Relaxed point defects in MoS2 (P63/mmc)

Each is one defect in a periodic cell, named by the atoms that it adds and removes. Nearby atoms may have rearranged, and its site needn't be the most stable one. Unless it was free, the lattice is the bulk crystal's, which may come from another functional.

One interstitial C atom (CMo18S36, charge +2), loosely relaxed in r2SCAN+rVV10:
55
Lattice="9.5191 0 0 4.7596 8.2438 0 0 0 12.4349" pbc="T T T"
S 1.591 0.899 1.548
S 7.929 0.904 1.548
S 3.171 3.654 1.548
S 6.341 3.653 1.549
S 7.93 6.401 1.55
S 4.76 0.904 1.555
S 9.517 3.66 1.552
S 4.754 6.401 1.55
S 11.104 6.404 1.555
Mo 3.173 1.822 3.102
Mo 6.341 1.819 3.104
Mo 9.514 1.815 3.092
Mo 4.751 4.565 3.104
Mo 7.918 4.571 3.1
Mo 11.106 4.569 3.103
Mo 6.338 7.302 3.105
Mo 9.514 7.311 3.11
Mo 12.688 7.315 3.107
S 1.591 0.893 4.627
S 9.51 3.664 4.634
S 4.761 0.907 4.657
S 7.937 0.91 4.654
S 3.174 3.657 4.656
S 6.34 3.657 4.656
S 4.756 6.395 4.658
S 7.928 6.397 4.66
S 11.108 6.402 4.661
S 10.088 2.1 6.999
S 6.342 1.817 7.842
S 3.287 1.861 7.787
S 4.76 4.59 7.791
S 7.903 4.568 7.763
S 11.16 4.67 7.787
S 6.319 7.309 7.761
S 9.528 7.346 7.796
S 12.667 7.354 7.835
C 9.192 1.661 8.259
Mo 1.556 0.965 9.239
Mo 9.53 3.632 9.263
Mo 3.184 3.686 9.349
Mo 4.749 6.416 9.349
Mo 7.926 6.416 9.315
Mo 4.751 0.922 9.385
Mo 6.333 3.673 9.358
Mo 11.095 6.422 9.379
Mo 7.871 0.894 9.466
S 6.346 7.369 10.841
S 3.104 1.836 10.877
S 9.555 1.857 10.93
S 11.067 4.544 10.882
S 4.756 4.593 10.91
S 7.964 4.573 10.852
S 9.472 7.308 10.917
S 6.285 1.87 10.967
S 12.683 7.272 10.961

One interstitial C atom (CMo18S36), loosely relaxed in r2SCAN+rVV10:
55
Lattice="9.5191 0 0 4.7596 8.2438 0 0 0 12.4349" pbc="T T T"
S 1.583 0.958 1.507
S 4.753 0.956 1.513
S 7.927 0.956 1.506
S 3.18 3.697 1.498
S 6.333 3.697 1.498
S 9.514 3.714 1.486
S 4.755 6.447 1.509
S 7.925 6.467 1.496
S 11.103 6.467 1.495
Mo 9.51 1.878 3.049
Mo 7.912 4.633 3.032
Mo 11.112 4.632 3.03
Mo 3.163 1.87 3.063
Mo 6.338 1.868 3.062
Mo 4.753 4.612 3.06
Mo 6.337 7.365 3.058
Mo 9.511 7.365 3.061
Mo 12.686 7.363 3.057
S 9.516 3.764 4.538
S 1.577 0.954 4.608
S 4.755 0.954 4.62
S 7.93 0.952 4.604
S 3.163 3.709 4.612
S 6.35 3.706 4.612
S 4.755 6.447 4.618
S 7.923 6.453 4.61
S 11.105 6.45 4.61
S 9.525 2.389 6.919
S 4.764 4.529 7.823
S 7.881 4.567 7.811
S 11.167 4.58 7.82
S 9.523 7.282 7.833
S 3.132 1.757 7.852
S 6.387 1.75 7.854
S 6.332 7.306 7.851
S 12.717 7.308 7.857
C 9.523 1.545 8.339
Mo 9.53 3.555 9.285
Mo 4.76 0.865 9.398
Mo 3.188 3.609 9.372
Mo 6.347 3.603 9.371
Mo 4.77 6.353 9.402
Mo 7.926 6.366 9.387
Mo 11.124 6.371 9.393
Mo 1.592 0.835 9.476
Mo 7.943 0.839 9.48
S 4.768 4.511 10.935
S 7.965 4.496 10.882
S 11.082 4.497 10.887
S 9.52 7.265 10.939
S 3.195 1.8 10.966
S 6.325 1.794 10.965
S 9.527 1.803 11.012
S 6.358 7.226 10.983
S 12.697 7.232 10.983

One interstitial C atom (CMo18S36, charge -2), loosely relaxed in r2SCAN+rVV10:
55
Lattice="9.5191 0 0 4.7596 8.2438 0 0 0 12.4349" pbc="T T T"
S 1.588 0.917 1.472
S 4.754 0.914 1.475
S 7.924 0.916 1.474
S 3.169 3.671 1.481
S 6.339 3.67 1.482
S 9.515 3.673 1.472
S 4.754 6.413 1.484
S 7.93 6.415 1.477
S 11.095 6.416 1.477
Mo 3.171 1.832 3.023
Mo 6.334 1.828 3.025
Mo 9.513 1.832 3.028
Mo 4.751 4.578 3.036
Mo 7.93 4.588 3.025
Mo 11.095 4.585 3.026
Mo 6.346 7.325 3.025
Mo 9.509 7.327 3.039
Mo 12.678 7.325 3.027
S 1.608 0.906 4.556
S 4.754 0.916 4.598
S 7.91 0.908 4.559
S 3.163 3.665 4.594
S 6.347 3.661 4.593
S 9.515 3.692 4.564
S 4.753 6.42 4.593
S 7.925 6.412 4.596
S 11.096 6.416 4.598
S 9.534 1.836 6.673
S 4.766 4.577 7.84
S 3.124 1.814 7.871
S 6.402 1.813 7.869
S 7.976 4.537 7.871
S 11.071 4.536 7.873
S 9.519 7.32 7.853
S 6.336 7.376 7.871
S 12.712 7.373 7.867
C 9.521 1.829 8.353
Mo 4.766 0.917 9.409
Mo 3.182 3.662 9.398
Mo 6.355 3.66 9.4
Mo 4.766 6.414 9.401
Mo 7.931 6.405 9.413
Mo 11.118 6.409 9.408
Mo 1.57 0.928 9.495
Mo 7.964 0.927 9.489
Mo 9.524 3.635 9.495
S 4.765 4.575 10.946
S 9.523 7.32 10.948
S 3.205 1.846 10.978
S 6.325 1.841 10.976
S 7.909 4.585 10.978
S 11.141 4.587 10.976
S 6.347 7.297 10.979
S 12.697 7.295 10.977
S 9.521 1.827 11.085

One interstitial C atom (CMo18S36, charge -1, atomic moments summing to 0.8 μB), loosely relaxed in r2SCAN+rVV10:
55
Lattice="9.5191 0 0 4.7596 8.2438 0 0 0 12.4349" pbc="T T T"
S 1.585 0.918 1.477
S 4.749 0.916 1.485
S 7.919 0.916 1.475
S 3.173 3.667 1.482
S 6.333 3.666 1.481
S 9.512 3.674 1.473
S 4.752 6.407 1.482
S 7.928 6.42 1.476
S 11.091 6.42 1.475
Mo 3.164 1.834 3.035
Mo 6.331 1.831 3.032
Mo 9.507 1.831 3.024
Mo 4.75 4.576 3.042
Mo 7.915 4.59 3.022
Mo 11.103 4.589 3.021
Mo 6.34 7.321 3.025
Mo 9.507 7.327 3.042
Mo 12.677 7.32 3.025
S 9.512 3.705 4.541
S 1.589 0.9 4.561
S 4.751 0.919 4.599
S 7.911 0.9 4.559
S 3.16 3.669 4.598
S 6.345 3.665 4.596
S 4.751 6.415 4.594
S 7.92 6.413 4.594
S 11.099 6.414 4.594
S 9.529 2.026 6.711
S 4.768 4.567 7.845
S 3.132 1.811 7.87
S 6.399 1.808 7.872
S 7.959 4.549 7.865
S 11.096 4.555 7.867
S 9.524 7.318 7.851
S 6.341 7.362 7.872
S 12.715 7.363 7.87
C 9.525 1.768 8.352
Mo 4.767 0.911 9.408
Mo 3.183 3.655 9.402
Mo 6.358 3.652 9.403
Mo 4.771 6.404 9.405
Mo 7.938 6.404 9.41
Mo 11.12 6.408 9.41
Mo 1.583 0.919 9.489
Mo 7.959 0.918 9.489
Mo 9.532 3.628 9.461
S 4.769 4.568 10.95
S 3.203 1.839 10.981
S 6.328 1.835 10.98
S 7.929 4.573 10.967
S 11.126 4.577 10.969
S 6.353 7.289 10.979
S 9.526 7.318 10.95
S 12.701 7.289 10.979
S 9.528 1.826 11.071

One interstitial C atom (CMo18S36, charge +1, atomic moments summing to 0.8 μB), loosely relaxed in r2SCAN+rVV10:
55
Lattice="9.5191 0 0 4.7596 8.2438 0 0 0 12.4349" pbc="T T T"
S 1.583 0.97 1.507
S 4.756 0.966 1.512
S 7.927 0.967 1.507
S 3.181 3.708 1.496
S 6.333 3.708 1.495
S 9.515 3.726 1.484
S 4.758 6.46 1.507
S 7.924 6.48 1.495
S 11.107 6.48 1.497
Mo 9.509 1.892 3.046
Mo 7.911 4.646 3.026
Mo 11.113 4.642 3.027
Mo 3.165 1.881 3.059
Mo 6.339 1.882 3.06
Mo 4.753 4.625 3.056
Mo 6.335 7.376 3.055
Mo 9.51 7.376 3.057
Mo 12.69 7.375 3.056
S 9.509 3.778 4.532
S 1.58 0.969 4.602
S 4.755 0.967 4.615
S 7.932 0.97 4.604
S 3.166 3.72 4.606
S 6.349 3.721 4.606
S 4.757 6.459 4.615
S 7.922 6.466 4.606
S 11.107 6.462 4.605
S 9.55 2.384 6.932
S 4.761 4.52 7.83
S 11.168 4.549 7.822
S 7.871 4.561 7.813
S 9.52 7.27 7.831
S 3.134 1.74 7.858
S 6.37 1.745 7.853
S 6.335 7.294 7.853
S 12.715 7.287 7.861
C 9.546 1.54 8.339
Mo 9.525 3.546 9.292
Mo 4.762 0.851 9.402
Mo 3.185 3.59 9.379
Mo 6.343 3.596 9.375
Mo 4.777 6.344 9.41
Mo 7.931 6.355 9.392
Mo 11.113 6.359 9.389
Mo 1.594 0.818 9.483
Mo 7.938 0.83 9.464
S 4.764 4.502 10.94
S 7.962 4.483 10.887
S 11.077 4.486 10.889
S 9.52 7.252 10.946
S 3.195 1.783 10.974
S 6.328 1.78 10.963
S 9.519 1.786 11.01
S 6.36 7.215 10.991
S 12.689 7.229 10.976

One interstitial C atom (CMo18S36, charge +1, atomic moments summing to 0.8 μB), loosely relaxed in HSE06:
55
Lattice="9.5191 0 0 4.7596 8.2438 0 0 0 12.4349" pbc="T T T"
S 1.581 0.974 1.533
S 4.754 0.97 1.538
S 7.927 0.971 1.534
S 3.179 3.712 1.522
S 6.331 3.711 1.521
S 9.514 3.728 1.511
S 4.755 6.464 1.534
S 7.922 6.483 1.522
S 11.107 6.482 1.524
Mo 7.911 4.647 3.033
Mo 11.109 4.644 3.035
Mo 3.163 1.885 3.064
Mo 6.338 1.885 3.065
Mo 9.508 1.895 3.053
Mo 4.752 4.628 3.06
Mo 6.334 7.382 3.062
Mo 9.51 7.378 3.062
Mo 12.689 7.381 3.065
S 9.509 3.777 4.524
S 1.578 0.975 4.59
S 4.754 0.969 4.595
S 7.931 0.977 4.592
S 3.165 3.724 4.587
S 6.347 3.724 4.587
S 4.757 6.462 4.596
S 7.921 6.467 4.587
S 11.107 6.464 4.587
S 9.55 2.393 6.957
S 11.175 4.543 7.836
S 7.863 4.556 7.828
S 9.522 7.268 7.847
S 3.14 1.737 7.876
S 6.366 1.743 7.871
S 4.761 4.518 7.851
S 6.337 7.286 7.875
S 12.715 7.283 7.882
C 9.55 1.543 8.331
Mo 9.525 3.548 9.28
Mo 4.763 0.846 9.397
Mo 3.187 3.587 9.376
Mo 6.342 3.592 9.372
Mo 4.775 6.342 9.408
Mo 7.938 6.349 9.386
Mo 11.112 6.351 9.381
Mo 1.593 0.812 9.473
Mo 7.942 0.826 9.45
S 3.196 1.777 10.946
S 6.332 1.774 10.935
S 4.765 4.497 10.916
S 7.963 4.479 10.861
S 11.077 4.482 10.862
S 9.524 7.248 10.921
S 12.686 7.229 10.948
S 9.52 1.786 10.975
S 6.364 7.212 10.965

One interstitial C atom (CMo18S36), loosely relaxed in HSE06:
55
Lattice="9.5191 0 0 4.7596 8.2438 0 0 0 12.4349" pbc="T T T"
S 1.581 0.96 1.529
S 4.752 0.958 1.536
S 7.926 0.958 1.528
S 3.179 3.699 1.522
S 6.332 3.698 1.522
S 9.513 3.714 1.51
S 4.754 6.45 1.532
S 7.923 6.468 1.52
S 11.102 6.468 1.519
Mo 7.913 4.632 3.033
Mo 11.107 4.631 3.032
Mo 3.16 1.871 3.063
Mo 6.338 1.869 3.062
Mo 9.508 1.879 3.051
Mo 4.752 4.615 3.06
Mo 6.336 7.369 3.058
Mo 9.509 7.366 3.06
Mo 12.684 7.367 3.056
S 9.514 3.76 4.525
S 1.575 0.957 4.587
S 4.754 0.956 4.594
S 7.929 0.954 4.584
S 3.162 3.711 4.587
S 6.348 3.708 4.587
S 4.754 6.451 4.592
S 7.922 6.453 4.585
S 11.104 6.451 4.585
S 9.525 2.396 6.945
S 4.765 4.527 7.847
S 7.88 4.565 7.834
S 11.171 4.578 7.841
S 6.388 1.748 7.88
S 3.133 1.754 7.877
S 6.333 7.303 7.878
S 9.525 7.28 7.858
S 12.718 7.305 7.884
C 9.524 1.546 8.338
Mo 9.532 3.558 9.281
Mo 4.761 0.864 9.398
Mo 3.189 3.608 9.372
Mo 6.349 3.603 9.371
Mo 4.772 6.35 9.404
Mo 7.93 6.362 9.387
Mo 11.124 6.366 9.392
Mo 1.588 0.833 9.474
Mo 7.948 0.838 9.478
S 3.194 1.798 10.941
S 6.326 1.793 10.94
S 4.769 4.508 10.912
S 7.966 4.493 10.858
S 11.083 4.495 10.863
S 9.522 7.264 10.915
S 9.528 1.806 10.983
S 6.359 7.223 10.958
S 12.698 7.229 10.959

One interstitial C atom (CMo18S36, charge -1, atomic moments summing to 0.8 μB), loosely relaxed in HSE06:
55
Lattice="9.5191 0 0 4.7596 8.2438 0 0 0 12.4349" pbc="T T T"
S 1.582 0.916 1.499
S 4.747 0.915 1.508
S 7.918 0.915 1.497
S 3.172 3.664 1.505
S 6.332 3.663 1.503
S 9.51 3.67 1.494
S 4.75 6.405 1.504
S 7.926 6.417 1.498
S 11.09 6.417 1.497
Mo 3.16 1.83 3.034
Mo 6.331 1.827 3.032
Mo 9.505 1.828 3.026
Mo 4.749 4.574 3.039
Mo 7.916 4.586 3.021
Mo 11.099 4.584 3.02
Mo 6.338 7.321 3.024
Mo 9.505 7.324 3.039
Mo 12.676 7.32 3.024
S 1.586 0.899 4.543
S 7.911 0.899 4.541
S 9.51 3.7 4.523
S 4.75 0.917 4.571
S 3.159 3.667 4.57
S 6.344 3.662 4.569
S 4.749 6.414 4.566
S 7.918 6.411 4.566
S 11.099 6.411 4.566
S 9.531 2.033 6.734
S 3.132 1.812 7.896
S 6.402 1.809 7.898
S 4.769 4.57 7.872
S 7.959 4.55 7.889
S 11.099 4.556 7.891
S 9.526 7.32 7.878
S 6.343 7.365 7.899
S 12.716 7.367 7.897
C 9.526 1.769 8.353
Mo 4.769 0.913 9.41
Mo 3.187 3.658 9.403
Mo 6.359 3.655 9.404
Mo 4.773 6.406 9.407
Mo 7.939 6.406 9.412
Mo 11.121 6.409 9.411
Mo 1.58 0.923 9.49
Mo 7.964 0.923 9.49
Mo 9.533 3.628 9.458
S 4.77 4.57 10.928
S 7.93 4.575 10.943
S 11.128 4.578 10.944
S 9.527 7.319 10.927
S 3.204 1.842 10.957
S 6.33 1.838 10.957
S 9.529 1.83 11.048
S 6.354 7.291 10.956
S 12.703 7.291 10.956

One interstitial C atom (CMo18S36, charge -2), loosely relaxed in HSE06:
55
Lattice="9.5191 0 0 4.7596 8.2438 0 0 0 12.4349" pbc="T T T"
S 1.585 0.916 1.494
S 4.753 0.913 1.497
S 7.923 0.915 1.495
S 3.169 3.67 1.503
S 6.338 3.668 1.504
S 9.514 3.669 1.495
S 4.753 6.411 1.505
S 7.929 6.413 1.498
S 11.094 6.414 1.5
Mo 3.166 1.829 3.023
Mo 6.335 1.826 3.024
Mo 9.51 1.829 3.03
Mo 4.75 4.577 3.034
Mo 7.929 4.584 3.024
Mo 11.092 4.581 3.026
Mo 6.344 7.326 3.024
Mo 9.507 7.325 3.036
Mo 12.677 7.326 3.026
S 1.604 0.905 4.539
S 7.909 0.907 4.541
S 9.514 3.688 4.545
S 4.753 0.916 4.569
S 3.163 3.663 4.568
S 6.346 3.659 4.566
S 4.752 6.419 4.567
S 7.924 6.411 4.568
S 11.096 6.413 4.57
S 9.536 1.837 6.688
S 3.123 1.815 7.897
S 6.405 1.814 7.895
S 7.979 4.538 7.897
S 11.071 4.537 7.898
S 4.767 4.579 7.867
S 9.52 7.322 7.881
S 6.337 7.38 7.897
S 12.713 7.378 7.894
C 9.522 1.829 8.348
Mo 4.767 0.92 9.41
Mo 3.185 3.665 9.399
Mo 6.357 3.663 9.401
Mo 4.768 6.415 9.403
Mo 7.932 6.407 9.415
Mo 11.12 6.41 9.41
Mo 1.566 0.932 9.497
Mo 7.97 0.931 9.49
Mo 9.526 3.632 9.496
S 4.767 4.577 10.924
S 9.524 7.323 10.925
S 3.205 1.849 10.954
S 6.327 1.844 10.953
S 7.91 4.585 10.954
S 11.142 4.587 10.952
S 6.347 7.298 10.956
S 12.699 7.297 10.954
S 9.522 1.828 11.064

One interstitial C atom (CMo18S36, charge +2), loosely relaxed in HSE06:
55
Lattice="9.5191 0 0 4.7596 8.2438 0 0 0 12.4349" pbc="T T T"
S 1.585 0.902 1.58
S 4.756 0.906 1.578
S 7.929 0.907 1.576
S 3.17 3.654 1.574
S 6.34 3.655 1.574
S 9.513 3.658 1.579
S 4.755 6.402 1.576
S 7.925 6.402 1.576
S 11.102 6.405 1.577
Mo 3.169 1.821 3.107
Mo 6.338 1.819 3.106
Mo 9.51 1.818 3.104
Mo 4.75 4.566 3.107
Mo 7.917 4.57 3.106
Mo 11.103 4.569 3.105
Mo 6.336 7.306 3.11
Mo 9.51 7.312 3.108
Mo 12.686 7.315 3.107
S 1.587 0.899 4.625
S 4.759 0.907 4.635
S 7.931 0.908 4.636
S 3.172 3.659 4.635
S 6.338 3.656 4.636
S 9.512 3.666 4.624
S 4.753 6.396 4.638
S 7.927 6.399 4.638
S 11.105 6.403 4.635
S 10.08 2.1 7.063
S 3.295 1.867 7.804
S 4.767 4.59 7.812
S 7.896 4.572 7.776
S 11.179 4.677 7.8
S 6.316 7.3 7.773
S 9.535 7.347 7.813
S 6.342 1.814 7.869
S 12.665 7.349 7.864
C 9.163 1.643 8.262
Mo 1.563 0.968 9.217
Mo 9.547 3.634 9.226
Mo 3.19 3.687 9.347
Mo 7.929 6.417 9.303
Mo 4.752 0.922 9.383
Mo 6.338 3.672 9.356
Mo 4.754 6.414 9.35
Mo 11.098 6.419 9.378
Mo 7.867 0.89 9.475
S 3.101 1.831 10.848
S 7.977 4.573 10.814
S 6.353 7.374 10.808
S 6.28 1.873 10.949
S 9.573 1.868 10.883
S 11.064 4.537 10.852
S 4.761 4.591 10.888
S 9.47 7.305 10.893
S 12.686 7.262 10.945
